Relaxed surfaces of NAuThTe (P4/nmm)

Miller indices refer to the conventional cell with roughly a = 4.1 Å, c = 10.0 Å. A slab's termination, or an adsorbate's site, needn't be the most stable one. Unless it was free, the lattice is the bulk crystal's, which may come from another functional.

A (001) slab (8 Au, 8 N, 8 Te and 8 Th atoms), relaxed in r2SCAN+rVV10 with the first 20 atoms held:
32
Lattice="4.1455 0 0 0 8.2909 0 0 0 35.6547" pbc="T T F"
N 1.036 1.036 12.819
N 3.109 3.109 12.819
N 1.036 5.182 12.819
N 3.109 7.255 12.819
Th 3.109 1.036 13.952
Th 3.109 5.182 13.952
Te 1.036 3.109 15.803
Te 1.036 7.255 15.803
Au 1.036 1.036 17.827
Au 3.109 3.109 17.827
Au 1.036 5.182 17.827
Au 3.109 7.255 17.827
Te 3.109 1.036 19.852
Te 3.109 5.182 19.852
Th 1.036 3.109 21.703
Th 1.036 7.255 21.703
N 1.036 1.036 22.836
N 3.109 3.109 22.836
N 1.036 5.182 22.836
N 3.109 7.255 22.836
Te 3.109 6.643 8.659
Au 3.109 3.544 9.114
Au 1.036 5.146 9.051
Te 3.109 1.069 9.764
Th 1.036 3.078 11.702
Th 1.036 7.285 11.69
Th 3.109 1.067 23.953
Th 3.109 5.152 23.964
Te 1.036 3.076 25.891
Au 1.036 0.602 26.54
Au 3.109 7.291 26.604
Te 1.036 5.793 26.996

A (102) slab (8 Au, 8 N, 8 Te and 8 Th atoms), relaxed in r2SCAN+rVV10 with the first 8 atoms held:
32
Lattice="4.1455 0 0 0 13.0033 0 0 0 28.2427" pbc="T T F"
N 3.109 1.77 13.323
Au 3.109 8.272 13.323
Te 3.109 5.39 13.629
Th 1.036 2.643 14.046
Th 3.109 12.579 14.197
Te 1.036 9.831 14.614
N 1.036 0.448 14.92
Au 1.036 6.95 14.92
Te 1.036 2.159 7.128
Th 3.109 4.66 7.896
N 1.036 5.408 8.474
Au 1.036 0.556 9.125
Te 3.109 7.923 9.783
N 3.109 4.229 10.07
Th 1.036 5.207 10.76
Th 3.109 2.136 11.042
Au 3.109 10.358 11.34
Te 1.036 12.154 11.34
Au 1.036 8.42 11.43
N 1.036 3.019 11.726
N 3.109 12.203 16.516
Au 3.109 6.802 16.813
Te 3.109 3.068 16.903
Au 1.036 4.863 16.902
Th 1.036 0.083 17.201
Th 3.109 10.015 17.483
N 1.036 10.992 18.173
Te 1.036 7.299 18.46
Au 3.109 1.662 19.117
N 3.109 9.813 19.769
Th 1.036 10.561 20.347
Te 3.109 0.059 21.115

A (001) slab (12 Au, 12 N, 12 Te and 12 Th atoms), relaxed in r2SCAN+rVV10 with the first 20 atoms held:
48
Lattice="4.1455 0 0 0 8.2909 0 0 0 45.672" pbc="T T F"
Au 1.036 1.036 17.827
Au 3.109 3.109 17.827
Au 1.036 5.182 17.827
Au 3.109 7.255 17.827
Te 3.109 1.036 19.852
Te 3.109 5.182 19.852
Th 1.036 3.109 21.703
Th 1.036 7.255 21.703
N 1.036 1.036 22.836
N 3.109 3.109 22.836
N 1.036 5.182 22.836
N 3.109 7.255 22.836
Th 3.109 1.036 23.969
Th 3.109 5.182 23.969
Te 1.036 3.109 25.82
Te 1.036 7.255 25.82
Au 1.036 1.036 27.845
Au 3.109 3.109 27.845
Au 1.036 5.182 27.845
Au 3.109 7.255 27.845
Te 3.109 6.645 8.632
Au 1.036 5.169 9.052
Au 3.109 3.575 9.155
Te 3.109 1.091 9.766
Th 1.036 3.055 11.718
Th 1.036 7.306 11.677
N 1.036 5.189 12.742
N 3.109 3.104 12.849
N 3.109 7.256 12.794
N 1.036 1.023 12.893
Th 3.109 5.189 13.91
Th 3.109 1.026 13.99
Te 1.036 3.122 15.806
Te 1.036 7.237 15.805
Te 3.109 1.023 29.866
Te 3.109 5.199 29.867
Th 1.036 3.12 31.682
Th 1.036 7.248 31.762
N 1.036 1.041 32.823
N 3.109 3.123 32.779
N 1.036 5.181 32.878
N 3.109 7.247 32.93
Th 3.109 1.09 33.954
Th 3.109 5.131 33.995
Te 1.036 3.055 35.906
Au 1.036 0.571 36.517
Au 3.109 7.267 36.62
Te 1.036 5.791 37.04
